Relaxed crystal structures

Sr2CuIrO6 (I4/m), relaxed in r2SCAN+U:
{"group": "I4/m", "cell": {"a": 5.373, "c": 8.52}, "sites": [["Sr", "4d", 0, 0.5, 0.25], ["Cu", "2a", 0, 0, 0], ["Ir", "2b", 0, 0, 0.5], ["O", "4e", 0, 0, 0.2731], ["O", "8h", 0.1978, 0.3065, 0]]}

Sr15Cu8Ir8VO48 (P1), relaxed in r2SCAN+U:
{"group": "P1", "cell": {"a": 10.833, "b": 10.815, "c": 11.467, "alpha": 61.72, "beta": 61.55, "gamma": 90}, "sites": [["V", "1a", 0.1265, 0.4388, 0.629], ["Sr", "1a", 0.1249, 0.3832, 0.24], ["Sr", "1a", 0.393, 0.6285, 0.2334], ["Sr", "1a", 0.3701, 0.6207, 0.7483], ["Sr", "1a", 0.126, 0.8702, 0.2579], ["Sr", "1a", 0.1225, 0.8862, 0.7444], ["Sr", "1a", 0.3658, 0.1218, 0.7618], ["Sr", "1a", 0.3842, 0.1567, 0.2195], ["Sr", "1a", 0.6137, 0.3797, 0.7523], ["Sr", "1a", 0.6203, 0.3562, 0.268], ["Sr", "1a", 0.8744, 0.6456, 0.2247], ["Sr", "1a", 0.8683, 0.6096, 0.7676], ["Sr", "1a", 0.635, 0.8954, 0.2282], ["Sr", "1a", 0.6265, 0.8663, 0.7548], ["Sr", "1a", 0.8742, 0.14, 0.7311], ["Sr", "1a", 0.8778, 0.1112, 0.2647], ["Cu", "1a", 0.505, 0.0073, 0.9908], ["Cu", "1a", 0.5059, 0.5032, 0.9903], ["Cu", "1a", 0.49, 0.4998, 0.5069], ["Cu", "1a", 0.4935, -0.0044, 0.5033], ["Cu", "1a", 1.0053, 0.0149, 0.9883], ["Cu", "1a", 0.9996, 0.4953, 1.0022], ["Cu", "1a", 0.989, 0.5142, 0.4692], ["Cu", "1a", 1.0035, -0.0009, 0.4989], ["Ir", "1a", 0.2494, 0.7519, -0.0033], ["Ir", "1a", 0.2444, 0.2458, 0.0061], ["Ir", "1a", 0.2427, 0.2426, 0.5075], ["Ir", "1a", 0.2614, 0.7518, 0.4941], ["Ir", "1a", 0.7551, 0.7555, -0.01], ["Ir", "1a", 0.7608, 0.2483, 0.0029], ["Ir", "1a", 0.7412, 0.2495, 0.5021], ["Ir", "1a", 0.748, 0.7471, 0.4996], ["O", "1a", 0.1097, 0.6324, 0.2236], ["O", "1a", 0.1531, 0.5618, 0.6994], ["O", "1a", 0.3752, 0.3705, 0.2854], ["O", "1a", 0.3623, 0.371, 0.7832], ["O", "1a", 0.4035, 0.1539, 0.9891], ["O", "1a", 0.3788, 0.6329, 1.022], ["O", "1a", 0.0939, 0.3404, 0.0365], ["O", "1a", 0.1189, 0.8689, -0.0246], ["O", "1a", 0.1506, 0.0995, 1.0042], ["O", "1a", 0.1584, 0.6192, 0.9704], ["O", "1a", 0.3463, 0.3816, 0.023], ["O", "1a", 0.3413, 0.8795, 0.0262], ["O", "1a", 0.1093, 0.1266, 0.729], ["O", "1a", 0.1366, 0.1157, 0.2357], ["O", "1a", 0.3853, 0.8672, 0.7751], ["O", "1a", 0.3632, 0.8988, 0.2774], ["O", "1a", 0.4256, 0.6715, 0.445], ["O", "1a", 0.3862, 0.1364, 0.5254], ["O", "1a", 0.0945, 0.8231, 0.5419], ["O", "1a", 0.1045, 0.3689, 0.5002], ["O", "1a", 0.1664, 0.6215, 0.4573], ["O", "1a", 0.1667, 0.1019, 0.4791], ["O", "1a", 0.3322, 0.8455, 0.5634], ["O", "1a", 0.3051, 0.3916, 0.5495], ["O", "1a", 0.6432, 0.6157, 0.2141], ["O", "1a", 0.6124, 0.6394, 0.7245], ["O", "1a", 0.8609, 0.3898, 0.2787], ["O", "1a", 0.9373, 0.3601, 0.7702], ["O", "1a", 0.8637, 0.108, 1.0598], ["O", "1a", 0.9101, 0.6585, 0.9617], ["O", "1a", 0.6385, 0.3821, -0.0461], ["O", "1a", 0.6012, 0.8523, 0.015], ["O", "1a", 0.6696, 0.1287, 0.9668], ["O", "1a", 0.6524, 0.6304, 0.968], ["O", "1a", 0.8419, 0.3826, 0.0276], ["O", "1a", 0.8498, 0.8786, 0.0182], ["O", "1a", 0.6247, 0.1145, 0.727], ["O", "1a", 0.6082, 0.1416, 0.2243], ["O", "1a", 0.8661, 0.8902, 0.7654], ["O", "1a", 0.8836, 0.8522, 0.2779], ["O", "1a", 0.8804, 0.6325, 0.5319], ["O", "1a", 0.9001, 0.161, 0.4835], ["O", "1a", 0.6195, 0.8654, 0.4727], ["O", "1a", 0.5837, 0.3414, 0.5183], ["O", "1a", 0.6576, 0.6047, 0.4869], ["O", "1a", 0.659, 0.1208, 0.4693], ["O", "1a", 0.846, 0.8868, 0.5147], ["O", "1a", 0.8256, 0.3709, 0.5438]]}

Sr15Cu8MgIr8O48 (P1), relaxed in r2SCAN+U:
{"group": "P1", "cell": {"a": 10.761, "b": 10.737, "c": 11.492, "alpha": 61.87, "beta": 61.33, "gamma": 89.81}, "sites": [["Mg", "1a", 0.1267, 0.3839, 0.6637], ["Sr", "1a", 0.1261, 0.3784, 0.2455], ["Sr", "1a", 0.3763, 0.629, 0.2464], ["Sr", "1a", 0.3675, 0.6163, 0.7543], ["Sr", "1a", 0.1238, 0.8748, 0.2532], ["Sr", "1a", 0.1237, 0.8724, 0.752], ["Sr", "1a", 0.3676, 0.1271, 0.7572], ["Sr", "1a", 0.3749, 0.1276, 0.2422], ["Sr", "1a", 0.6232, 0.3735, 0.7495], ["Sr", "1a", 0.6262, 0.3751, 0.2514], ["Sr", "1a", 0.8746, 0.6259, 0.2441], ["Sr", "1a", 0.8768, 0.6139, 0.7593], ["Sr", "1a", 0.63, 0.8818, 0.2418], ["Sr", "1a", 0.6221, 0.8743, 0.7497], ["Sr", "1a", 0.8748, 0.1248, 0.7429], ["Sr", "1a", 0.8777, 0.1261, 0.2546], ["Cu", "1a", 0.5015, 0.0018, 0.9975], ["Cu", "1a", 0.5053, 0.5017, 0.9931], ["Cu", "1a", 0.4954, 0.5001, 0.5031], ["Cu", "1a", 0.4999, -0.0002, 0.4982], ["Cu", "1a", 1.0022, 0.0053, 0.9956], ["Cu", "1a", 1.0025, 0.4989, 0.9958], ["Cu", "1a", 0.9992, 0.5087, 0.4893], ["Cu", "1a", 0.9967, -0.0032, 0.5004], ["Ir", "1a", 0.2493, 0.7515, -0.0011], ["Ir", "1a", 0.249, 0.2488, 0.0006], ["Ir", "1a", 0.2511, 0.2482, 0.4986], ["Ir", "1a", 0.2509, 0.7519, 0.501], ["Ir", "1a", 0.7498, 0.7514, -0.0028], ["Ir", "1a", 0.7572, 0.2473, 0.0008], ["Ir", "1a", 0.747, 0.25, 0.4999], ["Ir", "1a", 0.7466, 0.7472, 0.5016], ["O", "1a", 0.128, 0.6427, 0.2271], ["O", "1a", 0.1368, 0.6453, 0.7261], ["O", "1a", 0.369, 0.3554, 0.2753], ["O", "1a", 0.3711, 0.3601, 0.7756], ["O", "1a", 0.4, 0.1503, 1.0031], ["O", "1a", 0.3922, 0.6451, 1.0109], ["O", "1a", 0.1034, 0.3486, 0.0028], ["O", "1a", 0.1049, 0.8557, -0.0136], ["O", "1a", 0.1476, 0.0951, 1.0097], ["O", "1a", 0.1496, 0.5991, 1.0027], ["O", "1a", 0.3481, 0.3975, 0.0042], ["O", "1a", 0.3482, 0.8994, -0.0006], ["O", "1a", 0.1283, 0.1628, 0.7261], ["O", "1a", 0.1359, 0.1358, 0.2302], ["O", "1a", 0.3672, 0.8584, 0.7731], ["O", "1a", 0.3632, 0.8609, 0.2732], ["O", "1a", 0.4023, 0.6573, 0.4988], ["O", "1a", 0.3901, 0.1455, 0.5194], ["O", "1a", 0.0993, 0.8474, 0.4984], ["O", "1a", 0.1042, 0.356, 0.4919], ["O", "1a", 0.1506, 0.5935, 0.5078], ["O", "1a", 0.1451, 0.0954, 0.5123], ["O", "1a", 0.3471, 0.9079, 0.4943], ["O", "1a", 0.341, 0.4071, 0.4998], ["O", "1a", 0.6363, 0.6431, 0.2241], ["O", "1a", 0.6245, 0.6419, 0.7272], ["O", "1a", 0.8645, 0.3656, 0.2737], ["O", "1a", 0.9043, 0.3498, 0.7773], ["O", "1a", 0.8715, 0.1196, 1.0476], ["O", "1a", 0.8982, 0.6498, 0.9989], ["O", "1a", 0.6278, 0.3673, -0.0337], ["O", "1a", 0.6004, 0.8497, -0.0056], ["O", "1a", 0.6586, 0.1086, 0.9876], ["O", "1a", 0.6491, 0.5955, 1.0065], ["O", "1a", 0.843, 0.3907, 0.0157], ["O", "1a", 0.8546, 0.9036, -0.0113], ["O", "1a", 0.6314, 0.135, 0.7265], ["O", "1a", 0.6173, 0.145, 0.2258], ["O", "1a", 0.8622, 0.8596, 0.7708], ["O", "1a", 0.8697, 0.8501, 0.2773], ["O", "1a", 0.8897, 0.6431, 0.5215], ["O", "1a", 0.8987, 0.1517, 0.4986], ["O", "1a", 0.6021, 0.8497, 0.4882], ["O", "1a", 0.5967, 0.3477, 0.4991], ["O", "1a", 0.6524, 0.5951, 0.502], ["O", "1a", 0.6516, 0.1009, 0.4967], ["O", "1a", 0.8437, 0.901, 0.4979], ["O", "1a", 0.8439, 0.3979, 0.5037]]}

Sr15Cu8InIr8O48 (P1), relaxed in r2SCAN+U:
{"group": "P1", "cell": {"a": 10.78, "b": 10.779, "c": 11.412, "alpha": 61.49, "beta": 61.77, "gamma": 90}, "sites": [["In", "1a", 0.1073, 0.3959, 0.7477], ["Sr", "1a", 0.1238, 0.3705, 0.2599], ["Sr", "1a", 0.3773, 0.6366, 0.2398], ["Sr", "1a", 0.3749, 0.6174, 0.7578], ["Sr", "1a", 0.1251, 0.8816, 0.2435], ["Sr", "1a", 0.1213, 0.8612, 0.7596], ["Sr", "1a", 0.3759, 0.1299, 0.7428], ["Sr", "1a", 0.3803, 0.1236, 0.252], ["Sr", "1a", 0.6327, 0.3738, 0.7517], ["Sr", "1a", 0.6266, 0.3808, 0.2471], ["Sr", "1a", 0.8734, 0.6235, 0.2536], ["Sr", "1a", 0.8734, 0.6348, 0.7448], ["Sr", "1a", 0.6234, 0.8656, 0.2591], ["Sr", "1a", 0.6245, 0.8779, 0.7474], ["Sr", "1a", 0.8722, 0.1171, 0.7562], ["Sr", "1a", 0.8733, 0.1283, 0.2476], ["Cu", "1a", 0.5022, 0.0038, 0.9963], ["Cu", "1a", 0.5, 0.5013, 0.9998], ["Cu", "1a", 0.488, 0.493, 0.5142], ["Cu", "1a", 0.4963, -0.0013, 0.5057], ["Cu", "1a", 1.0055, 0.006, 0.9923], ["Cu", "1a", 1.0019, 0.4974, 1.0009], ["Cu", "1a", 1.0008, 0.5015, 0.4985], ["Cu", "1a", 1.0011, 0.0026, 0.4977], ["Ir", "1a", 0.2488, 0.7493, 0.001], ["Ir", "1a", 0.2553, 0.2503, -0.0057], ["Ir", "1a", 0.2403, 0.2452, 0.5117], ["Ir", "1a", 0.2516, 0.7498, 0.4994], ["Ir", "1a", 0.7487, 0.7503, 0.0026], ["Ir", "1a", 0.7552, 0.2543, -0.0025], ["Ir", "1a", 0.7485, 0.2515, 0.4999], ["Ir", "1a", 0.7502, 0.7515, 0.4993], ["O", "1a", 0.136, 0.6302, 0.2301], ["O", "1a", 0.1237, 0.6213, 0.7291], ["O", "1a", 0.3676, 0.3849, 0.2871], ["O", "1a", 0.3954, 0.3632, 0.7725], ["O", "1a", 0.3911, 0.1404, 1.0236], ["O", "1a", 0.4023, 0.6547, 0.9956], ["O", "1a", 0.1241, 0.3671, -0.0521], ["O", "1a", 0.0953, 0.8428, 0.0074], ["O", "1a", 0.1649, 0.1033, 0.9862], ["O", "1a", 0.1543, 0.5997, 0.9962], ["O", "1a", 0.3404, 0.3925, 0.0157], ["O", "1a", 0.3448, 0.8968, 0.005], ["O", "1a", 0.1211, 0.1012, 0.7321], ["O", "1a", 0.1182, 0.1442, 0.2197], ["O", "1a", 0.3625, 0.8674, 0.7726], ["O", "1a", 0.3702, 0.8613, 0.2731], ["O", "1a", 0.3981, 0.65, 0.5097], ["O", "1a", 0.4013, 0.1582, 0.4947], ["O", "1a", 0.1049, 0.8509, 0.4916], ["O", "1a", 0.0882, 0.3385, 0.5157], ["O", "1a", 0.158, 0.5896, 0.5048], ["O", "1a", 0.1647, 0.1189, 0.4691], ["O", "1a", 0.3416, 0.8971, 0.5081], ["O", "1a", 0.2997, 0.3654, 0.5792], ["O", "1a", 0.622, 0.6333, 0.2314], ["O", "1a", 0.6363, 0.6289, 0.7285], ["O", "1a", 0.8731, 0.3636, 0.2714], ["O", "1a", 0.8841, 0.3858, 0.7676], ["O", "1a", 0.9286, 0.1783, 0.9634], ["O", "1a", 0.8927, 0.6462, 1.0128], ["O", "1a", 0.5999, 0.3457, 0.0071], ["O", "1a", 0.6055, 0.8562, -0.0108], ["O", "1a", 0.6633, 0.1138, 0.983], ["O", "1a", 0.6553, 0.6054, 0.9927], ["O", "1a", 0.8433, 0.3943, 0.015], ["O", "1a", 0.8399, 0.8949, 0.0141], ["O", "1a", 0.6264, 0.1385, 0.7279], ["O", "1a", 0.6453, 0.1227, 0.2231], ["O", "1a", 0.8735, 0.8653, 0.7736], ["O", "1a", 0.8653, 0.8758, 0.2701], ["O", "1a", 0.9047, 0.6576, 0.4933], ["O", "1a", 0.8926, 0.1479, 0.5113], ["O", "1a", 0.5961, 0.8451, 0.507], ["O", "1a", 0.6023, 0.3545, 0.4888], ["O", "1a", 0.6568, 0.6069, 0.4901], ["O", "1a", 0.6538, 0.1033, 0.4946], ["O", "1a", 0.8445, 0.8975, 0.508], ["O", "1a", 0.8437, 0.3995, 0.5048]]}

Sr15Cu8MgIr8O48 (P1), relaxed in PBEsol:
{"group": "P1", "cell": {"a": 10.536, "b": 10.567, "c": 11.479, "alpha": 62.63, "beta": 62.52, "gamma": 90.15}, "sites": [["Mg", "1a", 0.209, 0.4058, 0.6914], ["Sr", "1a", 0.1274, 0.3749, 0.2494], ["Sr", "1a", 0.389, 0.6272, 0.229], ["Sr", "1a", 0.3682, 0.6223, 0.7624], ["Sr", "1a", 0.1235, 0.8748, 0.2473], ["Sr", "1a", 0.1166, 0.8764, 0.7712], ["Sr", "1a", 0.3762, 0.121, 0.7614], ["Sr", "1a", 0.3802, 0.1255, 0.2324], ["Sr", "1a", 0.6225, 0.3752, 0.7499], ["Sr", "1a", 0.6245, 0.3704, 0.2547], ["Sr", "1a", 0.8785, 0.6226, 0.2517], ["Sr", "1a", 0.8868, 0.6141, 0.7455], ["Sr", "1a", 0.6169, 0.876, 0.2699], ["Sr", "1a", 0.628, 0.8748, 0.7429], ["Sr", "1a", 0.8835, 0.1379, 0.7328], ["Sr", "1a", 0.8727, 0.1224, 0.2595], ["Cu", "1a", 0.5027, -0.0013, 0.9985], ["Cu", "1a", 0.5069, 0.5017, 0.9917], ["Cu", "1a", 0.5141, 0.5078, 0.4861], ["Cu", "1a", 0.4978, 0.003, 0.4994], ["Cu", "1a", 1.0037, 0.0152, 0.9841], ["Cu", "1a", 1.0062, 0.5019, 0.9823], ["Cu", "1a", 1.0067, 0.4966, 0.5083], ["Cu", "1a", 1.0007, -0.0068, 0.5114], ["Ir", "1a", 0.2481, 0.7474, 0.0028], ["Ir", "1a", 0.2474, 0.2555, -0.0109], ["Ir", "1a", 0.2476, 0.251, 0.5084], ["Ir", "1a", 0.2462, 0.7454, 0.5101], ["Ir", "1a", 0.752, 0.7518, -0.0025], ["Ir", "1a", 0.746, 0.2443, 0.0073], ["Ir", "1a", 0.7523, 0.2515, 0.4987], ["Ir", "1a", 0.7527, 0.747, 0.5039], ["O", "1a", 0.143, 0.6348, 0.227], ["O", "1a", 0.1432, 0.6778, 0.7268], ["O", "1a", 0.3554, 0.3297, 0.2909], ["O", "1a", 0.3684, 0.3554, 0.7629], ["O", "1a", 0.4054, 0.1587, 0.9856], ["O", "1a", 0.4093, 0.6567, 0.9898], ["O", "1a", 0.1231, 0.3744, -0.066], ["O", "1a", 0.0901, 0.8437, 0.0129], ["O", "1a", 0.1425, 0.0904, 1.0138], ["O", "1a", 0.1439, 0.5878, 1.0142], ["O", "1a", 0.3422, 0.4039, -0.0016], ["O", "1a", 0.3426, 0.9009, 0.0061], ["O", "1a", 0.1457, 0.1985, 0.7263], ["O", "1a", 0.1349, 0.151, 0.2141], ["O", "1a", 0.3554, 0.8593, 0.7814], ["O", "1a", 0.3462, 0.8211, 0.2926], ["O", "1a", 0.3781, 0.6242, 0.5429], ["O", "1a", 0.3703, 0.1253, 0.547], ["O", "1a", 0.1031, 0.8513, 0.4873], ["O", "1a", 0.1049, 0.356, 0.4833], ["O", "1a", 0.1209, 0.5594, 0.5744], ["O", "1a", 0.1124, 0.081, 0.563], ["O", "1a", 0.3744, 0.9159, 0.4579], ["O", "1a", 0.3626, 0.4239, 0.4711], ["O", "1a", 0.6503, 0.6714, 0.2187], ["O", "1a", 0.647, 0.6317, 0.7287], ["O", "1a", 0.8646, 0.3609, 0.2755], ["O", "1a", 0.8413, 0.3389, 0.7902], ["O", "1a", 0.8711, 0.1245, 1.0427], ["O", "1a", 0.8947, 0.6442, 1.0145], ["O", "1a", 0.5918, 0.3425, 0.0014], ["O", "1a", 0.6055, 0.8552, -0.0188], ["O", "1a", 0.6199, 0.0766, 1.0471], ["O", "1a", 0.6236, 0.5814, 1.0454], ["O", "1a", 0.8417, 0.4032, 0.0007], ["O", "1a", 0.8766, 0.9245, -0.0508], ["O", "1a", 0.641, 0.1388, 0.7227], ["O", "1a", 0.6303, 0.15, 0.2352], ["O", "1a", 0.8506, 0.8304, 0.7794], ["O", "1a", 0.8569, 0.8586, 0.283], ["O", "1a", 0.9135, 0.6557, 0.4972], ["O", "1a", 0.9098, 0.1564, 0.491], ["O", "1a", 0.5884, 0.8341, 0.521], ["O", "1a", 0.5972, 0.3443, 0.4941], ["O", "1a", 0.6593, 0.5915, 0.5029], ["O", "1a", 0.6526, 0.0928, 0.5043], ["O", "1a", 0.8494, 0.9066, 0.4969], ["O", "1a", 0.8462, 0.4029, 0.5047]]}

Sr15Cu8MgIr8O48 (P1), relaxed in r2SCAN:
{"group": "P1", "cell": {"a": 10.709, "b": 10.692, "c": 11.504, "alpha": 62.11, "beta": 61.44, "gamma": 89.83}, "sites": [["Mg", "1a", 0.1244, 0.3824, 0.6642], ["Sr", "1a", 0.1266, 0.3772, 0.2465], ["Sr", "1a", 0.3778, 0.6286, 0.2466], ["Sr", "1a", 0.3703, 0.617, 0.7519], ["Sr", "1a", 0.1253, 0.8754, 0.2512], ["Sr", "1a", 0.1256, 0.874, 0.7509], ["Sr", "1a", 0.3674, 0.1272, 0.7574], ["Sr", "1a", 0.3773, 0.1287, 0.24], ["Sr", "1a", 0.6229, 0.3739, 0.7497], ["Sr", "1a", 0.6255, 0.3748, 0.2524], ["Sr", "1a", 0.8754, 0.6258, 0.2454], ["Sr", "1a", 0.8775, 0.6158, 0.7555], ["Sr", "1a", 0.6314, 0.882, 0.2415], ["Sr", "1a", 0.6238, 0.8739, 0.7499], ["Sr", "1a", 0.8721, 0.1227, 0.7464], ["Sr", "1a", 0.8753, 0.124, 0.2565], ["Cu", "1a", 0.5006, 0.0008, 0.9967], ["Cu", "1a", 0.5046, 0.5009, 0.9925], ["Cu", "1a", 0.4935, 0.4988, 0.5033], ["Cu", "1a", 0.4983, -0.0013, 0.4982], ["Cu", "1a", 1.0015, 0.0039, 0.9951], ["Cu", "1a", 1.0023, 0.4982, 0.9948], ["Cu", "1a", 0.9988, 0.5068, 0.4885], ["Cu", "1a", 0.997, -0.0035, 0.4997], ["Ir", "1a", 0.2514, 0.7498, -0.0016], ["Ir", "1a", 0.2479, 0.2487, 0.0007], ["Ir", "1a", 0.2505, 0.2466, 0.4996], ["Ir", "1a", 0.2515, 0.7508, 0.5008], ["Ir", "1a", 0.7522, 0.7498, -0.0029], ["Ir", "1a", 0.7574, 0.248, 0.0008], ["Ir", "1a", 0.7475, 0.2496, 0.5001], ["Ir", "1a", 0.7481, 0.7471, 0.5011], ["O", "1a", 0.132, 0.6418, 0.2265], ["O", "1a", 0.1395, 0.6469, 0.725], ["O", "1a", 0.3694, 0.3562, 0.2762], ["O", "1a", 0.3704, 0.3598, 0.7762], ["O", "1a", 0.4005, 0.1511, 1.0025], ["O", "1a", 0.3972, 0.6479, 1.0102], ["O", "1a", 0.1001, 0.3479, 0.0038], ["O", "1a", 0.1062, 0.857, -0.0129], ["O", "1a", 0.1455, 0.095, 1.0096], ["O", "1a", 0.1479, 0.5995, 1.0029], ["O", "1a", 0.3469, 0.401, 0.0028], ["O", "1a", 0.3473, 0.9041, -0.003], ["O", "1a", 0.1281, 0.1622, 0.7264], ["O", "1a", 0.1366, 0.1368, 0.2295], ["O", "1a", 0.3688, 0.8558, 0.7734], ["O", "1a", 0.3636, 0.8591, 0.274], ["O", "1a", 0.4062, 0.6599, 0.4968], ["O", "1a", 0.3906, 0.1442, 0.5201], ["O", "1a", 0.0989, 0.8475, 0.4981], ["O", "1a", 0.1022, 0.3556, 0.4936], ["O", "1a", 0.1479, 0.5928, 0.5096], ["O", "1a", 0.1445, 0.0968, 0.5088], ["O", "1a", 0.3464, 0.9116, 0.4918], ["O", "1a", 0.3402, 0.4084, 0.5003], ["O", "1a", 0.639, 0.6423, 0.2235], ["O", "1a", 0.6286, 0.6419, 0.727], ["O", "1a", 0.8644, 0.3634, 0.2747], ["O", "1a", 0.9015, 0.3498, 0.7772], ["O", "1a", 0.875, 0.1228, 1.0446], ["O", "1a", 0.9028, 0.6523, 0.9996], ["O", "1a", 0.623, 0.3652, -0.0298], ["O", "1a", 0.6028, 0.8523, -0.0057], ["O", "1a", 0.6547, 0.107, 0.9924], ["O", "1a", 0.6477, 0.5977, 1.0049], ["O", "1a", 0.8432, 0.3973, 0.0107], ["O", "1a", 0.8529, 0.908, -0.0121], ["O", "1a", 0.6339, 0.137, 0.726], ["O", "1a", 0.6211, 0.1468, 0.2261], ["O", "1a", 0.8659, 0.8579, 0.7711], ["O", "1a", 0.8699, 0.8504, 0.2771], ["O", "1a", 0.8934, 0.6451, 0.5172], ["O", "1a", 0.9007, 0.1537, 0.4992], ["O", "1a", 0.6035, 0.8533, 0.4885], ["O", "1a", 0.5956, 0.3488, 0.4994], ["O", "1a", 0.6469, 0.5968, 0.5043], ["O", "1a", 0.6477, 0.1002, 0.5002], ["O", "1a", 0.8445, 0.9036, 0.4977], ["O", "1a", 0.8414, 0.4036, 0.5013]]}

LiSr15Cu8Ir8O48 (P1), relaxed in r2SCAN+U:
{"group": "P1", "cell": {"a": 10.721, "b": 10.714, "c": 11.456, "alpha": 61.95, "beta": 61.69, "gamma": 89.96}, "sites": [["Li", "1a", 0.1277, 0.399, 0.6586], ["Sr", "1a", 0.1244, 0.3727, 0.2533], ["Sr", "1a", 0.3761, 0.6277, 0.2483], ["Sr", "1a", 0.3703, 0.618, 0.7533], ["Sr", "1a", 0.1243, 0.8739, 0.2544], ["Sr", "1a", 0.128, 0.8804, 0.7429], ["Sr", "1a", 0.3693, 0.1289, 0.7528], ["Sr", "1a", 0.3788, 0.1313, 0.2415], ["Sr", "1a", 0.6254, 0.3724, 0.7537], ["Sr", "1a", 0.627, 0.3776, 0.2467], ["Sr", "1a", 0.8733, 0.6247, 0.2505], ["Sr", "1a", 0.8807, 0.6217, 0.7484], ["Sr", "1a", 0.6286, 0.8825, 0.2433], ["Sr", "1a", 0.6233, 0.8732, 0.7532], ["Sr", "1a", 0.8766, 0.128, 0.7453], ["Sr", "1a", 0.873, 0.1219, 0.2579], ["Cu", "1a", 0.5002, 0.001, 0.9998], ["Cu", "1a", 0.5025, 0.5013, 0.9975], ["Cu", "1a", 0.4922, 0.4977, 0.5074], ["Cu", "1a", 0.4995, 0.0013, 0.4986], ["Cu", "1a", 1.0048, 0.0068, 0.9925], ["Cu", "1a", 1.0052, 0.5019, 0.9923], ["Cu", "1a", 0.9998, 0.5034, 0.496], ["Cu", "1a", 1, 0.0001, 0.4992], ["Ir", "1a", 0.2481, 0.7502, -0.0006], ["Ir", "1a", 0.2468, 0.2496, 0.0003], ["Ir", "1a", 0.2514, 0.2514, 0.5006], ["Ir", "1a", 0.2526, 0.751, 0.5004], ["Ir", "1a", 0.7536, 0.7523, -0.0025], ["Ir", "1a", 0.7596, 0.2522, -0.003], ["Ir", "1a", 0.7455, 0.2497, 0.5011], ["Ir", "1a", 0.7456, 0.7478, 0.5023], ["O", "1a", 0.1319, 0.6397, 0.2269], ["O", "1a", 0.1412, 0.6488, 0.7247], ["O", "1a", 0.3707, 0.367, 0.2738], ["O", "1a", 0.3731, 0.3623, 0.7764], ["O", "1a", 0.3971, 0.1485, 1.0044], ["O", "1a", 0.3967, 0.6492, 1.0051], ["O", "1a", 0.0977, 0.3428, 0.0054], ["O", "1a", 0.0997, 0.8485, -0.006], ["O", "1a", 0.1536, 0.0937, 1.005], ["O", "1a", 0.1526, 0.5934, 1.0045], ["O", "1a", 0.3466, 0.3936, 0.0074], ["O", "1a", 0.3484, 0.8989, -0.0015], ["O", "1a", 0.131, 0.133, 0.7259], ["O", "1a", 0.1326, 0.1345, 0.2289], ["O", "1a", 0.3633, 0.8599, 0.7732], ["O", "1a", 0.3649, 0.8626, 0.2724], ["O", "1a", 0.4069, 0.6609, 0.4955], ["O", "1a", 0.4007, 0.1553, 0.505], ["O", "1a", 0.1006, 0.849, 0.499], ["O", "1a", 0.1014, 0.3529, 0.4967], ["O", "1a", 0.151, 0.6011, 0.5027], ["O", "1a", 0.155, 0.1081, 0.4912], ["O", "1a", 0.349, 0.9114, 0.4904], ["O", "1a", 0.3349, 0.403, 0.5104], ["O", "1a", 0.6374, 0.6387, 0.2245], ["O", "1a", 0.6287, 0.6377, 0.7285], ["O", "1a", 0.8618, 0.3627, 0.2748], ["O", "1a", 0.8844, 0.3585, 0.7727], ["O", "1a", 0.888, 0.1384, 1.0261], ["O", "1a", 0.9035, 0.6554, 0.9993], ["O", "1a", 0.6144, 0.3587, -0.0157], ["O", "1a", 0.6025, 0.8515, -0.0032], ["O", "1a", 0.6559, 0.1083, 0.9931], ["O", "1a", 0.6543, 0.6047, 0.9959], ["O", "1a", 0.846, 0.4024, 0.0039], ["O", "1a", 0.8473, 0.906, -0.0031], ["O", "1a", 0.6307, 0.1379, 0.7274], ["O", "1a", 0.6311, 0.1434, 0.2252], ["O", "1a", 0.8681, 0.865, 0.771], ["O", "1a", 0.8641, 0.8579, 0.2765], ["O", "1a", 0.8944, 0.6466, 0.5092], ["O", "1a", 0.8963, 0.1501, 0.5023], ["O", "1a", 0.5983, 0.8469, 0.4955], ["O", "1a", 0.5959, 0.3469, 0.4972], ["O", "1a", 0.652, 0.5935, 0.5035], ["O", "1a", 0.6516, 0.0945, 0.5033], ["O", "1a", 0.846, 0.8958, 0.5032], ["O", "1a", 0.8457, 0.3976, 0.5021]]}
